Relaxed point defects in BiAlB2O6 (C2)

Each is one defect in a periodic cell, named by the atoms that it adds and removes. Nearby atoms may have rearranged, and its site needn't be the most stable one. Unless it was free, the lattice is the bulk crystal's, which may come from another functional.

O in place of one Bi atom (Al8B16Bi7O49, charge +2, atomic moments summing to 0.8 μB), relaxed in r2SCAN:
80
Lattice="-5.7702 -5.4211 -6.4981 -5.7702 5.4211 -6.4981 9.2616 -5.4211 -6.8193" pbc="T T T"
O -4.394 -2.497 -15.971
O -0.522 -4.987 -15.815
O 0.808 -8.39 -15.311
O -6.538 -3.104 -15.19
O -2.677 -5.63 -15.055
B -5.369 -2.313 -15.075
B -1.553 -4.794 -14.978
O 1.139 -2.894 -15.037
O 2.069 -6.925 -14.034
O -5.385 -1.511 -13.96
O -1.646 -3.906 -13.93
O 2.411 -1.627 -13.632
Bi -0.525 -7.797 -13.5
Bi -7.763 -2.606 -13.333
Bi -4.029 -5.024 -13.166
Bi -4.019 -0.059 -13.16
Bi -0.291 -2.616 -12.987
O -2.684 -6.468 -12.398
O 1.014 -4.2 -12.43
O -2.663 -1.519 -12.361
B 4.678 -2.212 -11.639
B 4.969 -7.676 -11.459
B 1.09 0.734 -11.517
O 2.238 -5.86 -11.347
B 1.16 -4.971 -11.307
B -2.681 -2.314 -11.24
O -5.311 -0.415 -11.238
O 2.251 0.165 -11.239
O -1.517 -3.114 -11.13
B -6.273 0.6 -11.133
O -0.102 0.446 -10.905
O 3.747 -2.095 -10.733
O 4.058 -7.802 -10.488
O -3.65 -2.482 -10.335
O 0.362 -4.976 -10.213
O -7.112 0.569 -10.083
Al -1.336 1.439 -10.125
Al 2.687 -6.901 -9.979
Al 2.57 -1.039 -10.026
Al -4.97 -1.468 -9.844
O 4.839 -4.864 -9.741
Al -0.947 -3.994 -9.699
O 1.177 -1.954 -9.562
O -2.642 0.453 -9.609
Al -8.518 1.442 -9.597
O -6.342 -2.37 -9.34
O -2.182 -4.995 -8.933
B 4.013 -4.848 -8.68
O 3.038 -5.851 -8.586
O -4.537 -5.236 -8.585
B 0.367 -1.913 -8.489
O -4.52 -0.429 -8.475
B -3.44 0.458 -8.514
O -0.661 -2.854 -8.388
B -7.251 -2.253 -8.367
B -3.358 -4.715 -8.289
B -6.962 3.21 -8.18
O 3.992 -3.962 -7.622
O 0.392 -1.056 -7.424
O -3.295 1.229 -7.39
O -3.074 -3.938 -7.19
Bi -5.773 -0.098 -6.501
O -5.774 4.604 -6.503
Bi -1.754 -2.378 -6.323
O -4.683 3.824 -6.174
O 6.626 -3.823 -6.063
O -0.637 1.524 -5.895
O -4.355 -1.507 -5.793
O -0.456 -3.909 -5.669
O 4.142 -2.843 -4.937
B -0.727 0.635 -4.85
B 3.115 -1.901 -4.832
O 0.397 -0.202 -4.773
O -3.423 2.526 -4.785
O -3.086 -2.962 -4.51
O -1.756 0.437 -4.012
O 2.313 -1.937 -3.753
Al -3.023 1.441 -3.407
Al 0.913 -1.026 -3.298
O -0.265 -2.079 -2.589

Al in place of one O atom (Al9B16Bi8O47, charge +3), loosely relaxed in r2SCAN:
80
Lattice="-5.7702 -5.4211 -6.4981 -5.7702 5.4211 -6.4981 9.2616 -5.4211 -6.8193" pbc="T T T"
Al 0.615 -3.98 -16.502
O -0.746 -4.793 -15.826
O -4.043 -2.275 -15.799
O -2.952 -5.213 -15.163
O -6.38 -2.574 -15.155
O 1.058 -8.622 -15.12
B -1.821 -4.397 -15.141
O 1.048 -2.939 -15.119
B -5.192 -1.953 -15.04
Al -2.824 -1.67 -14.414
O -1.864 -3.229 -14.328
O 2.132 -6.826 -14.107
O 2.265 -1.343 -13.996
O -4.76 -1.145 -13.999
Bi -0.45 -7.945 -13.44
Bi -4.23 -5.219 -13.125
Bi 0.082 -2.385 -13.137
Bi -7.975 -2.559 -12.915
O 1.166 -4.057 -12.503
O -2.759 -1.381 -12.506
O 1.202 -8.766 -11.97
B 4.901 -7.711 -11.689
O 2.102 -5.947 -11.561
B 1.092 -4.983 -11.477
O -1.458 -2.999 -11.378
B -2.58 -2.186 -11.37
O 2.138 -0.072 -11.424
B 4.853 -2.036 -11.325
B 1.106 0.833 -11.261
B -6.46 0.475 -11.157
O -5.332 -0.394 -11.114
O 3.798 -8.119 -11.03
Al 2.178 -7.588 -11.017
O 0.171 -5.087 -10.513
O 0.112 0.607 -10.405
O -3.426 -2.227 -10.335
O 3.974 -1.979 -10.327
O -7.398 0.364 -10.228
Al 6.26 -4.173 -10.006
Al -1.106 -4.051 -9.97
Al 2.579 -1.019 -9.956
Al -1.162 1.683 -9.904
Al -4.833 -1.439 -9.739
O -2.465 -4.986 -9.46
O 1.293 -2.065 -9.479
O 4.921 -5.116 -9.445
O -2.485 0.728 -9.362
O -6.163 3.083 -9.269
O -6.118 -2.468 -9.221
O -0.668 -3.053 -8.563
B 0.362 -2.105 -8.522
O -4.456 -0.266 -8.471
O -4.439 -5.782 -8.444
B 4.156 -5.249 -8.354
B -3.326 -4.914 -8.441
B -3.429 0.689 -8.414
B -7.096 -2.318 -8.303
B -7.051 3.264 -8.292
O 0.305 -1.326 -7.377
O 4.17 -4.32 -7.297
O -3.287 -4.134 -7.306
O -3.523 1.498 -7.298
Bi -1.95 -2.621 -6.609
Bi -5.75 0.066 -6.562
Bi -5.604 -5.237 -6.541
Bi 1.686 -4.948 -6.197
O 3.053 -1.238 -6.106
O -4.307 -1.361 -5.873
O -0.819 1.333 -5.856
O -0.59 -4.123 -5.769
O -4.339 4.163 -5.648
B 3.093 -2.037 -4.987
O 4.262 -2.798 -4.882
B -0.778 0.501 -4.756
O 0.395 -0.269 -4.699
O -3.166 -2.967 -4.616
O -3.38 2.415 -4.505
O 2.118 -2.277 -4.095
O -1.716 0.304 -3.826
Al 0.873 -1.335 -3.367

Al in place of one O atom (Al9B16Bi8O47, charge -3), loosely relaxed in r2SCAN:
80
Lattice="-5.7702 -5.4211 -6.4981 -5.7702 5.4211 -6.4981 9.2616 -5.4211 -6.8193" pbc="T T T"
Al 0.618 -4.009 -16.539
O -0.703 -4.984 -16.007
O -4.293 -2.384 -15.582
O 0.951 -8.543 -15.339
O 1.074 -2.914 -15.263
O -2.751 -5.759 -15.116
B -1.636 -4.895 -15.044
O -6.376 -3.295 -14.925
B -5.413 -2.223 -14.835
O 1.945 -6.734 -14.225
O 2.05 -1.062 -14.23
O -1.697 -4.102 -13.956
O -5.775 -1.266 -13.987
Bi -0.934 -1.95 -13.857
Bi 3.358 -10.541 -13.341
Bi 3.278 -5.409 -13.309
Bi -7.663 -2.462 -13.209
Bi -3.821 -5.022 -13.134
O -2.732 -1.737 -12.555
O 1.278 -4.227 -12.397
O -6.241 -3.743 -12.253
O -2.492 -6.411 -12.177
B 4.75 -7.771 -11.622
B 4.827 -2.06 -11.574
B 0.919 0.484 -11.491
B 1.27 -5.019 -11.359
O 2.121 -0.256 -11.392
O 2.115 -6.126 -11.316
B -2.64 -2.372 -11.332
O -1.559 -3.208 -11.169
O -5.317 -0.215 -11.166
B -6.373 0.642 -11.214
O 3.771 -8.106 -10.765
O 3.88 -2.263 -10.614
O -0.002 0.281 -10.524
O -3.582 -2.284 -10.354
O -7.412 0.424 -10.369
O 0.594 -4.758 -10.085
O 4.942 -5.074 -10.019
Al 2.619 -1.26 -10.047
Al 2.783 -6.983 -9.859
Al -4.922 -1.305 -9.86
Al -1.181 1.381 -9.896
Al -1.022 -4.009 -9.76
O -2.589 0.502 -9.456
O 1.467 -2.386 -9.293
O -6.216 -2.333 -9.309
O -2.256 -5.025 -9.113
B 4.016 -5.285 -9.017
Al 1.968 -4.211 -8.951
O -0.67 -2.846 -8.451
O -4.481 -5.474 -8.42
B -7.249 -2.224 -8.433
B 0.446 -2.04 -8.366
O -4.567 -0.268 -8.45
B -3.442 0.565 -8.401
B -7.132 3.388 -8.385
B -3.279 -4.775 -8.269
O 4.446 -5.043 -7.651
O 0.528 -1.11 -7.413
O -3.274 1.319 -7.283
O -3.264 -3.936 -7.191
Bi 4.937 -2.866 -6.844
Bi -1.992 -2.435 -6.42
Bi 2.359 -4.691 -6.341
O 6.606 -4.109 -6.051
O -4.577 -1.558 -5.902
O -4.546 4.249 -5.794
O -0.534 -3.747 -5.644
B -0.566 0.711 -4.801
O 0.578 -0.094 -4.679
O -3.293 2.588 -4.707
O -3.259 -2.954 -4.609
B 3.3 -1.847 -4.604
O 4.458 -2.634 -4.51
O -1.64 0.411 -4.046
O 2.32 -2.049 -3.707
Al -2.956 1.379 -3.458
Al 0.926 -1.127 -3.285
O -0.334 -2.167 -2.76

Al in place of one O atom (Al9B16Bi8O47, charge +2, atomic moments summing to 0.7 μB), loosely relaxed in r2SCAN:
80
Lattice="-5.7702 -5.4211 -6.4981 -5.7702 5.4211 -6.4981 9.2616 -5.4211 -6.8193" pbc="T T T"
Al 0.526 -4.022 -16.639
O -0.761 -5.028 -16.105
O -4.44 -2.24 -15.775
O 0.874 -2.924 -15.291
O 1.025 -8.298 -15.145
O -2.783 -5.752 -15.137
B -1.635 -4.95 -15.089
O -6.529 -2.874 -14.933
B -5.389 -2.06 -14.853
O 1.948 -1.155 -14.258
O 2.316 -6.743 -13.964
O -1.541 -4.21 -13.931
O -5.398 -1.212 -13.776
Bi -4.027 -5.365 -13.214
Bi -0.295 -2.664 -13.218
Bi -0.244 -7.932 -13.149
Bi -7.631 -2.401 -12.992
Al 3.374 -6.523 -12.634
O 1.301 -4.009 -12.515
O 1.257 -9.32 -12.437
O -2.643 -1.354 -12.376
B 1.214 -4.902 -11.48
B 4.75 -2.361 -11.485
B 4.689 -7.699 -11.42
O 2.308 -5.837 -11.353
O 2.247 -0.34 -11.441
B 1.225 0.63 -11.39
O -1.536 -3.077 -11.289
B -2.609 -2.17 -11.269
B -6.384 0.585 -11.208
O -5.262 -0.246 -11.121
O 0.232 -5.065 -10.589
O 3.936 -2.335 -10.439
O 0.356 0.561 -10.373
O 3.981 -7.709 -10.274
O -7.375 0.458 -10.313
O -3.472 -2.216 -10.24
Al -1.115 -4.172 -9.964
Al 6.415 -3.956 -10.003
Al 2.578 -1.355 -10.017
Al 2.642 -6.703 -9.792
Al -1.006 1.462 -9.832
Al -4.827 -1.271 -9.749
O 5.095 -4.924 -9.451
O 1.242 -2.322 -9.533
O -2.43 -5.158 -9.428
O -6.136 -2.25 -9.215
O -2.235 0.39 -9.247
O -4.478 -5.869 -8.473
O 3.012 -5.566 -8.527
B 4.183 -4.786 -8.479
O -0.713 -3.169 -8.544
B 0.367 -2.258 -8.524
B -7.333 3.404 -8.51
B -3.323 -5.067 -8.426
O -4.422 -0.123 -8.435
B -3.249 0.629 -8.433
B -7.074 -2.123 -8.266
O -3.33 1.649 -7.467
O 0.375 -1.452 -7.414
O -3.233 -4.318 -7.277
O 4.233 -4.012 -7.348
Bi -5.548 1.539 -7.094
Bi -1.955 -2.717 -6.703
Bi 1.816 -5.226 -6.518
O -4.875 3.516 -5.962
O 3.106 -1.378 -5.932
O -0.569 -4.002 -5.802
O -0.639 1.468 -5.836
B 3.097 -2.209 -4.839
O 0.483 -0.24 -4.752
O -3.424 -3.002 -4.729
O 4.276 -2.964 -4.712
B -0.613 0.631 -4.738
O -3.276 2.449 -4.613
O 2.084 -2.417 -3.973
O -1.507 0.534 -3.744
Al 0.834 -1.352 -3.434
O -0.597 -2.203 -2.941
Bi -0.038 0.029 -0.067

Al in place of one O atom (Al9B16Bi8O47, charge +4, atomic moments summing to 0.5 μB), loosely relaxed in r2SCAN:
80
Lattice="-5.7702 -5.4211 -6.4981 -5.7702 5.4211 -6.4981 9.2616 -5.4211 -6.8193" pbc="T T T"
Al 0.591 -4.023 -16.486
O -0.751 -4.822 -15.761
O -4.054 -2.247 -15.764
O -2.99 -5.186 -15.195
O -6.411 -2.509 -15.166
O 1.027 -8.628 -15.111
B -1.848 -4.396 -15.134
O 1.058 -2.969 -15.127
B -5.23 -1.896 -15.043
O -1.884 -3.218 -14.324
Al -2.956 -1.788 -14.286
O 2.089 -6.834 -14.091
O 2.29 -1.384 -14.017
O -4.759 -1.103 -13.989
Bi -0.346 -7.791 -13.379
Bi -4.252 -5.221 -13.144
Bi 0.166 -2.385 -13.127
Bi -8 -2.56 -12.91
O 1.228 -4.043 -12.48
O -2.741 -1.338 -12.517
O 1.223 -8.727 -11.953
B 4.905 -7.756 -11.672
O 2.134 -5.943 -11.535
B 1.13 -4.972 -11.456
O 2.111 -0.069 -11.451
O -1.419 -2.963 -11.382
B -2.545 -2.163 -11.379
B 4.838 -2.031 -11.331
B 1.103 0.854 -11.262
O -5.371 -0.444 -11.084
B -6.514 0.409 -11.124
O 3.824 -8.116 -10.952
Al 2.21 -7.58 -10.975
O 0.189 -5.084 -10.514
O -3.414 -2.224 -10.366
O 0.111 0.651 -10.398
O 3.95 -1.977 -10.342
O -7.447 0.288 -10.203
Al 6.295 -4.154 -10.036
Al -1.1 -4.05 -9.987
Al 2.553 -1.013 -9.976
Al -1.169 1.723 -9.914
Al -4.824 -1.489 -9.718
O 4.936 -5.136 -9.475
O -2.463 -5.001 -9.508
O 1.266 -2.057 -9.492
O -2.505 0.776 -9.384
O -6.16 3.049 -9.308
O -6.115 -2.5 -9.174
O -0.667 -3.087 -8.553
O -4.409 -5.847 -8.474
B -3.316 -4.952 -8.482
B 0.362 -2.134 -8.512
O -4.434 -0.3 -8.472
B 4.279 -4.993 -8.363
B -3.43 0.682 -8.42
B -7.113 -2.334 -8.284
B -7.035 3.227 -8.32
O -3.292 -4.168 -7.345
O 4.181 -4.198 -7.312
O 0.33 -1.396 -7.338
O -3.529 1.467 -7.287
Bi -5.589 -5.26 -6.587
Bi -1.983 -2.639 -6.615
Bi -5.729 0.041 -6.567
Bi 1.573 -4.876 -6.112
O 3.109 -1.164 -6.12
O -4.322 -1.435 -5.885
O -0.825 1.347 -5.857
O -0.627 -4.183 -5.741
O -4.336 4.168 -5.652
B 3.105 -2.009 -5.037
O 4.29 -2.738 -4.888
B -0.771 0.505 -4.767
O 0.405 -0.255 -4.707
O -3.17 -3.03 -4.621
O -3.395 2.416 -4.509
O 2.074 -2.321 -4.226
O -1.709 0.292 -3.835
Al 0.874 -1.37 -3.413

Al in place of one O atom (Al9B16Bi8O47, charge -4, atomic moments summing to 0.7 μB), loosely relaxed in r2SCAN:
80
Lattice="-5.7702 -5.4211 -6.4981 -5.7702 5.4211 -6.4981 9.2616 -5.4211 -6.8193" pbc="T T T"
Al 0.651 -3.95 -16.355
O -0.675 -4.925 -15.852
O -4.376 -2.564 -15.67
O 0.991 -8.408 -15.375
O 0.946 -2.676 -15.22
O -2.791 -5.623 -15.078
B -1.67 -4.762 -14.976
O -6.475 -3.294 -14.955
B -5.452 -2.296 -14.88
O 2.01 -6.735 -14.102
O 2.153 -1.001 -14.141
O -5.705 -1.309 -14.034
O -1.8 -3.905 -13.946
Bi -1.445 -1.596 -13.876
Bi 3.457 -10.46 -13.346
Bi 3.419 -5.421 -13.199
Bi -7.673 -2.425 -13.192
Bi -3.859 -4.938 -13.099
O -3.082 -2.085 -12.433
O -2.553 -6.423 -12.261
O 1.497 -4.184 -12.274
O -6.345 -3.768 -12.22
O -10.211 -1.043 -12.23
B 4.781 -7.886 -11.611
B 4.942 -1.905 -11.494
B 0.939 0.46 -11.535
O 2.159 -0.206 -11.361
O 2.022 -6.26 -11.303
B 1.342 -5.053 -11.316
B -2.676 -2.513 -11.194
O -1.461 -3.147 -11.082
O -5.516 -0.571 -11.077
O 4.591 -4.908 -10.988
B -6.433 0.432 -11.024
O 3.795 -8.163 -10.734
O -0.012 0.313 -10.594
O 4.023 -2.069 -10.497
Al 6.163 -4.019 -10.23
O -3.49 -2.411 -10.104
O 0.643 -4.773 -10.049
Al 2.663 -1.17 -9.994
O -7.307 0.465 -9.984
Al -1.217 1.386 -9.96
Al 2.693 -7.122 -9.894
B 3.978 -4.796 -9.77
Al -0.952 -4.02 -9.705
Al -4.878 -1.449 -9.712
O -2.602 0.499 -9.481
O 1.546 -2.349 -9.238
O -2.199 -5.06 -9.119
Al 2.047 -4.177 -9.003
O -6.017 -2.525 -8.981
O 5.033 -4.644 -8.834
O -4.433 -5.513 -8.42
O -0.564 -2.92 -8.36
O -4.532 -0.269 -8.419
B -3.436 0.587 -8.414
B -3.226 -4.821 -8.278
B -7.157 -2.231 -8.291
B 0.497 -2.04 -8.31
B -7.176 3.496 -8.331
O 0.518 -1.059 -7.417
O -3.294 1.389 -7.317
O -3.216 -4.014 -7.18
Bi 4.998 -3.145 -7.07
Bi 2.288 -4.715 -6.359
Bi -1.932 -2.581 -6.314
O 6.642 -4.213 -6.173
O -4.531 -1.736 -5.926
O -0.666 -4.052 -5.557
B 3.241 -1.877 -4.701
B -0.683 0.701 -4.744
O -3.25 -3.096 -4.558
O 4.358 -2.71 -4.632
O 0.468 -0.093 -4.633
O -3.194 2.728 -4.644
O -1.757 0.423 -3.976
O 2.273 -2.034 -3.773
Al 0.891 -1.139 -3.283
O -0.399 -2.129 -2.737

B in place of one O atom (Al8B17Bi8O47, charge +1), loosely relaxed in r2SCAN:
80
Lattice="-5.7702 -5.4211 -6.4981 -5.7702 5.4211 -6.4981 9.2616 -5.4211 -6.8193" pbc="T T T"
Al 0.423 -3.872 -16.737
O -0.793 -4.96 -16.168
O -4.461 -2.314 -15.691
O 0.896 -2.911 -15.311
O 0.98 -8.353 -15.17
O -2.775 -5.7 -15.131
B -1.629 -4.894 -15.119
O -6.581 -2.9 -14.945
B -5.447 -2.104 -14.798
O 2.132 -6.599 -14.151
O 2.124 -1.355 -14.114
O -1.493 -4.166 -13.956
O -5.429 -1.234 -13.742
Bi -0.182 -2.676 -13.252
Bi -0.23 -7.88 -13.212
Bi -4.043 -5.304 -13.189
Bi -7.862 -2.559 -13.025
Bi -3.978 0.149 -12.97
O 1.194 -9.282 -12.465
O 1.359 -4.162 -12.534
O -2.581 -1.417 -12.459
B 3.652 -6.1 -12.021
B 4.808 -2.223 -11.497
B 1.319 -4.941 -11.433
B -2.595 -2.271 -11.381
O 2.267 -0.23 -11.443
B 1.194 0.681 -11.414
B 4.59 -7.417 -11.263
O -1.486 -3.133 -11.312
O 2.472 -5.88 -11.249
B -6.427 0.642 -11.247
O -5.316 -0.197 -11.054
O 0.387 -5.068 -10.494
O -3.575 -2.377 -10.466
O 3.885 -2.31 -10.533
O -7.506 0.581 -10.459
O 0.31 0.569 -10.41
O 4.003 -7.748 -10.083
Al -1.024 -4.171 -9.954
Al 6.375 -4.026 -10.018
Al 2.6 -1.272 -10.046
Al -1.056 1.473 -9.867
Al -4.849 -1.4 -9.838
Al 2.634 -6.792 -9.645
O 1.25 -2.238 -9.577
O -2.316 -5.162 -9.389
O 5.039 -4.966 -9.438
O -2.303 0.383 -9.355
O -6.238 -2.267 -9.319
O -0.693 -3.088 -8.578
B 0.385 -2.176 -8.561
O -4.415 -5.813 -8.495
O 2.948 -5.531 -8.493
B 4.127 -4.758 -8.471
B -3.264 -5.016 -8.44
B -7.166 -2.082 -8.359
O -4.29 -0.49 -8.407
B -3.251 0.466 -8.416
B -7.21 3.31 -8.442
O 4.186 -3.937 -7.384
O 0.391 -1.379 -7.444
O -3.395 1.384 -7.399
O -3.23 -4.186 -7.342
Bi -5.893 0.646 -7.159
Bi -1.913 -2.638 -6.706
Bi -5.744 -5.343 -6.584
O -0.523 -3.965 -5.857
O 3.116 -1.293 -5.924
O -0.731 1.372 -5.852
O -4.478 3.977 -5.814
O -3.544 -2.732 -4.766
B 3.126 -2.151 -4.85
O 4.304 -2.902 -4.742
O 0.477 -0.262 -4.743
B -0.66 0.566 -4.746
O -3.329 2.366 -4.614
O 2.131 -2.38 -3.975
O -1.55 0.447 -3.741
Al 0.866 -1.356 -3.406
O -0.534 -2.234 -2.921

B in place of one O atom (Al8B17Bi8O47, charge -1), loosely relaxed in r2SCAN:
80
Lattice="-5.7702 -5.4211 -6.4981 -5.7702 5.4211 -6.4981 9.2616 -5.4211 -6.8193" pbc="T T T"
O -0.685 -5.238 -16.093
O -4.391 -2.38 -15.684
O 0.987 -3.079 -15.394
O 1.077 -8.31 -15.215
O -2.817 -5.825 -15.238
B -1.628 -5.085 -15.137
O -6.579 -2.887 -14.97
B -5.417 -2.127 -14.864
O 2.146 -1.435 -14.219
O 2.263 -6.759 -14.028
O -1.556 -4.338 -14.006
B -1.957 -1.012 -13.96
O -5.467 -1.225 -13.821
Bi -0.268 -2.674 -13.444
Bi -4.015 -5.266 -13.29
Bi -0.131 -7.758 -13.203
Bi 3.339 -5.246 -13.02
Bi -7.827 -2.46 -13.011
O 1.165 -9.293 -12.473
O -2.629 -1.01 -12.521
O 1.191 -4.8 -12.392
O -1.597 -2.877 -11.46
B 4.749 -2.231 -11.539
B -2.632 -1.955 -11.459
O 2.124 -0.309 -11.481
B 4.785 -7.7 -11.42
B -6.423 0.649 -11.413
B 1.091 0.65 -11.446
O -5.202 -0.003 -11.291
B 1.23 -5.108 -11.061
O 3.7 -2.439 -10.727
O 2.447 -5.667 -10.646
O -3.567 -2.001 -10.519
O -7.376 0.365 -10.506
O 0.169 0.549 -10.469
O 3.995 -7.893 -10.353
O 0.173 -4.937 -10.216
Al 2.472 -1.394 -10.123
Al 6.372 -4.02 -9.994
Al -1.207 -3.911 -10.036
Al -4.882 -1.062 -9.889
Al -8.722 1.233 -9.883
Al -1.141 1.526 -9.895
O -2.591 -4.849 -9.566
O 1.099 -2.254 -9.555
Al 2.882 -6.918 -9.423
O -6.167 -2.113 -9.383
O -2.47 0.574 -9.352
O 5.252 -5.06 -9.181
B -3.48 -4.81 -8.561
O -0.978 -2.814 -8.645
B 0.2 -2.061 -8.572
O -4.528 -5.745 -8.543
B -7.166 3.197 -8.526
B -7.048 -2.073 -8.368
O -4.539 -0.112 -8.447
B -3.424 0.71 -8.398
B 4.559 -4.997 -7.998
O -3.504 -3.974 -7.472
O 0.32 -1.281 -7.456
O 4.262 -3.788 -7.382
O -3.396 1.555 -7.315
Bi 1.648 -5.067 -6.922
Bi -2.198 -2.526 -6.656
O -0.761 -3.973 -6.031
O 3.115 -1.262 -6
O -0.671 1.499 -5.847
O -4.453 4.086 -5.769
O -4.535 -1.349 -5.591
B 3.158 -2.059 -4.884
O -3.405 -3.182 -4.765
O 0.489 -0.202 -4.795
B -0.627 0.649 -4.779
O 4.351 -2.76 -4.73
O -3.377 2.39 -4.58
O 2.17 -2.263 -3.995
O -1.527 0.514 -3.786
Al 0.845 -1.309 -3.465
O -0.495 -2.295 -3.021
Bi -0.063 0.065 -0.102

B in place of one O atom (Al8B17Bi8O47, charge +2, atomic moments summing to 0.7 μB), loosely relaxed in r2SCAN:
80
Lattice="-5.7702 -5.4211 -6.4981 -5.7702 5.4211 -6.4981 9.2616 -5.4211 -6.8193" pbc="T T T"
Al 0.295 -3.883 -16.871
O -0.942 -4.938 -16.283
O 0.769 -2.897 -15.46
B -1.701 -4.948 -15.177
O -2.795 -5.823 -15.136
O 1.168 -8.255 -14.971
O -6.48 -2.856 -14.844
B -5.39 -1.982 -14.806
O 2.059 -1.435 -14.207
O -1.55 -4.234 -14.009
O 2.525 -6.824 -13.678
O -5.408 -1.121 -13.741
Bi -0.286 -2.677 -13.357
Bi -0.255 -7.92 -13.032
Bi -7.581 -2.379 -12.891
O 1.282 -4.115 -12.697
O 1.222 -9.363 -12.404
B 3.069 -6.774 -12.446
O -2.638 -1.288 -12.445
B 1.168 -4.979 -11.664
B 4.335 -7.615 -11.509
O 2.274 -5.973 -11.502
O 2.241 -0.397 -11.462
O -1.578 -3.065 -11.376
B 4.844 -2.346 -11.402
B 1.245 0.598 -11.357
B -2.616 -2.115 -11.344
B -6.496 0.683 -11.288
O -5.37 -0.131 -11.071
O 0.221 -5.092 -10.735
O -7.623 0.564 -10.574
O 3.96 -2.375 -10.412
O -3.482 -2.106 -10.311
O 0.444 0.57 -10.278
O 3.975 -7.575 -10.203
Al -1.134 -4.189 -10.084
Al 2.582 -1.405 -10.035
Al 6.535 -3.896 -9.857
Al 2.619 -6.591 -9.781
Al -4.796 -1.143 -9.738
Al -0.922 1.472 -9.741
O 1.245 -2.385 -9.583
O -2.445 -5.19 -9.546
O 1.297 -7.531 -9.269
O 5.194 -4.84 -9.312
O -2.146 0.397 -9.163
O -6.053 -2.108 -9.069
O 2.965 -5.36 -8.603
O -0.743 -3.195 -8.647
B 0.355 -2.303 -8.59
B -7.321 3.266 -8.568
O -4.431 -5.998 -8.503
B -3.297 -5.164 -8.499
B 4.186 -4.674 -8.446
O -4.343 -0.071 -8.385
B -3.158 0.656 -8.349
B -6.921 -2.123 -8.072
O 0.36 -1.511 -7.468
O -3.184 -4.431 -7.344
O 4.195 -3.939 -7.284
O -3.226 1.636 -7.348
Bi -5.438 1.431 -6.892
Bi -2.01 -2.737 -6.839
Bi 1.73 -0.036 -6.72
Bi -5.765 5.325 -6.595
Bi 1.795 -5.127 -6.496
O -0.558 -3.905 -5.878
O 3.121 -1.439 -5.907
O -4.719 3.529 -5.893
O -0.57 1.5 -5.722
O -3.777 -2.909 -4.981
B 3.113 -2.263 -4.805
O 0.484 -0.31 -4.744
O 4.324 -2.963 -4.628
B -0.538 0.643 -4.643
O -3.162 2.513 -4.462
O 2.08 -2.529 -3.99
O -1.361 0.613 -3.578
Al 0.826 -1.464 -3.458
O -0.619 -2.297 -3.025

B in place of one O atom (Al8B17Bi8O47, charge -2, atomic moments summing to 0.7 μB), loosely relaxed in r2SCAN:
80
Lattice="-5.7702 -5.4211 -6.4981 -5.7702 5.4211 -6.4981 9.2616 -5.4211 -6.8193" pbc="T T T"
O -4.546 -2.513 -16.071
O -0.64 -5.022 -16.029
O -2.691 -5.838 -15.163
O 0.897 -2.848 -15.23
O 0.974 -8.232 -15.116
B -1.579 -4.974 -15.068
O -6.617 -3.009 -15.116
B -5.416 -2.29 -15.071
O 2.034 -1.145 -14.119
O -5.294 -1.515 -13.953
O 2.091 -6.63 -13.898
O -1.601 -4.227 -13.932
Bi -0.564 -2.369 -13.394
Bi 3.397 -10.58 -13.316
Bi -0.299 -7.933 -13.173
Bi -3.945 -5.28 -13.245
Bi -7.683 -2.415 -13.163
Bi 3.356 -5.139 -13.056
O 1.239 -4.298 -12.445
O -2.569 -1.181 -12.051
B 4.782 -7.714 -11.68
B 4.905 -2.022 -11.574
O 2.179 -0.275 -11.37
B 1.029 0.522 -11.416
B 1.2 -4.987 -11.29
O -5.302 -0.247 -11.263
B -6.381 0.616 -11.299
O -1.815 -3.21 -11.241
O 2.357 -5.789 -11.067
B -2.734 -2.182 -11.111
O 3.709 -8.143 -10.975
O 3.916 -2.309 -10.708
O 0.076 0.339 -10.482
O 0.201 -5.067 -10.37
O -7.281 0.551 -10.285
O -3.676 -2.221 -10.15
Al 2.609 -1.396 -10.065
Al 2.719 -7.133 -9.951
Al -1.155 -4.116 -9.893
Al -1.254 1.299 -9.939
Al -4.95 -1.104 -9.763
Al -8.643 1.453 -9.76
O 5.253 -4.851 -9.605
O 1.31 -2.351 -9.471
O -2.385 -5.112 -9.177
O -6.262 -2.074 -9.185
O -2.526 0.396 -9.233
O -0.79 -2.95 -8.588
O -4.581 -5.598 -8.463
B 4.503 -4.981 -8.488
B 0.365 -2.166 -8.531
B -3.41 -4.839 -8.352
O -4.68 0.012 -8.411
B -7.263 3.432 -8.378
B 3.764 -6.468 -8.272
B -3.485 0.705 -8.324
B -7.166 -1.97 -8.21
O 4.226 -3.932 -7.596
O 0.414 -1.308 -7.46
O -3.437 -3.939 -7.321
O -3.372 1.59 -7.282
Bi 2.007 -5.473 -6.949
Bi -2.024 -2.507 -6.606
O 6.778 -4.05 -5.994
O -0.697 -3.99 -5.904
O 3.078 -1.346 -5.914
O -0.578 1.521 -5.925
O -4.436 -1.301 -5.784
O -4.413 4.27 -5.809
O 4.087 -3.1 -4.818
B 3.02 -2.198 -4.834
O 0.545 -0.151 -4.768
B -0.532 0.748 -4.799
O -3.276 -2.994 -4.685
O -3.151 2.698 -4.639
O 2.091 -2.246 -3.868
O -1.401 0.724 -3.78
Al 0.81 -1.203 -3.359
Al -2.769 1.644 -3.269
O -0.578 -2.093 -2.866
